Relaxed structures: PbSnPo2

Films of PbSnPo2 were cut with (10-10) or (11-20) faces. Each has the bulk's composition, and bare surfaces. Indices refer to the conventional cell of the ordered crystal (R-3m). On the cubic axes of the simpler crystal in which Sn and Pb aren't told apart, (10-10) is of the type {211} and (11-20) is of the type {110}. The in-plane lattice was held at the bulk's, and all atoms relaxed.

PbSnPo2 (R-3m), relaxed in PBEsol:
{"group": "R-3m", "cell": {"a": 4.592, "c": 22.555}, "sites": [["Pb", "3a", 0, 0, 0], ["Po", "6c", 0, 0, 0.2475], ["Sn", "3b", 0, 0, 0.5]]}

The (10-10) surface of PbSnPo2 (R-3m), 8.0 Å film, relaxed in HSE06:
24
Lattice="4.6442 0 0 0 22.7678 0 0 0 19.6252" pbc="T T F"
Po 2.322 1.621 6.256
Po 2.322 12.869 6.358
Sn 2.322 18.948 6.871
Pb 2.322 7.569 6.968
Sn 0 3.221 7.334
Pb 0 14.607 7.378
Po 0 20.704 7.62
Po 0 9.419 7.744
Pb 2.322 0.22 9.149
Sn 2.322 11.585 9.185
Po 2.322 5.474 9.347
Po 2.322 16.988 9.269
Po 0 2.115 10.278
Po 0 13.369 10.356
Sn 0 18.772 10.44
Pb 0 7.369 10.476
Po 2.322 20.938 11.881
Po 2.322 9.653 12.005
Pb 2.322 15.75 12.247
Sn 2.322 4.368 12.292
Pb 0 0.02 12.657
Sn 0 11.409 12.755
Po 0 17.488 13.268
Po 0 5.969 13.369

The (10-10) surface of PbSnPo2 (R-3m), 8.0 Å film, relaxed in PBEsol:
24
Lattice="4.5917 0 0 0 22.5556 0 0 0 19.6252" pbc="T T F"
Po 2.296 1.441 6.439
Po 2.296 12.662 6.501
Pb 2.296 7.638 6.911
Sn 2.296 18.959 6.86
Sn 0 3.087 7.497
Pb 0 14.421 7.537
Po 0 20.739 7.63
Po 0 9.529 7.672
Po 2.296 16.853 9.113
Po 2.296 5.409 9.153
Sn 2.296 11.411 9.331
Pb 2.296 0.174 9.354
Pb 0 7.344 10.271
Sn 0 18.663 10.294
Po 0 2.11 10.472
Po 0 13.221 10.513
Po 2.296 9.335 11.996
Po 2.296 20.545 11.953
Sn 2.296 4.431 12.128
Pb 2.296 15.653 12.088
Pb 0 22.436 12.714
Sn 0 11.116 12.765
Po 0 17.412 13.125
Po 0 6.078 13.186

The (10-10) surface of PbSnPo2 (R-3m), 8.0 Å film, relaxed in r2SCAN:
24
Lattice="4.6576 0 0 0 22.8588 0 0 0 19.6252" pbc="T T F"
Po 2.329 1.636 6.207
Po 2.329 12.975 6.317
Sn 2.329 18.952 6.884
Pb 2.329 7.549 6.979
Sn 0 3.247 7.275
Pb 0 14.728 7.326
Po 0 20.714 7.631
Po 0 9.41 7.753
Pb 2.329 0.214 9.107
Sn 2.329 11.655 9.137
Po 2.329 17.041 9.329
Po 2.329 5.506 9.409
Po 0 2.113 10.216
Po 0 13.438 10.296
Pb 0 7.406 10.518
Sn 0 18.823 10.488
Po 2.329 21.069 11.872
Po 2.329 9.764 11.994
Pb 2.329 15.75 12.299
Sn 2.329 4.372 12.351
Pb 0 0.071 12.647
Sn 0 11.527 12.741
Po 0 17.504 13.308
Po 0 5.984 13.418

The (11-20) surface of PbSnPo2 (R-3m), 9.2 Å film, relaxed in HSE06:
16
Lattice="8.049 -0.0073 0 -2.6727 7.587 0 0 0 19.8851" pbc="T T F"
Po 1.409 1.924 6.246
Po 3.968 5.656 6.246
Pb -1.336 3.793 6.736
Sn 4.025 -0.004 6.796
Pb 0 0 8.295
Sn 2.688 3.79 8.274
Po 5.33 1.88 8.792
Po 0.046 5.7 8.792
Po 1.383 1.906 11.093
Po 3.994 5.673 11.093
Sn 4.025 -0.004 11.611
Pb -1.336 3.793 11.59
Pb 0 0 13.15
Sn 2.688 3.79 13.089
Po 5.304 1.863 13.639
Po 0.072 5.717 13.639

The (11-20) surface of PbSnPo2 (R-3m), 9.2 Å film, relaxed in PBEsol:
16
Lattice="7.9722 -0.0022 0 -2.6425 7.5012 0 0 0 19.8851" pbc="T T F"
Po 1.403 1.904 6.292
Po 3.927 5.595 6.292
Pb -1.321 3.751 6.823
Sn 3.986 -0.001 6.88
Pb 0 0 8.346
Sn 2.665 3.749 8.343
Po 5.277 1.867 8.888
Po 0.052 5.631 8.888
Po 1.374 1.881 10.997
Po 3.956 5.618 10.997
Sn 3.986 -0.001 11.543
Pb -1.321 3.751 11.539
Sn 2.665 3.749 13.005
Pb 0 0 13.063
Po 5.248 1.845 13.593
Po 0.081 5.654 13.593
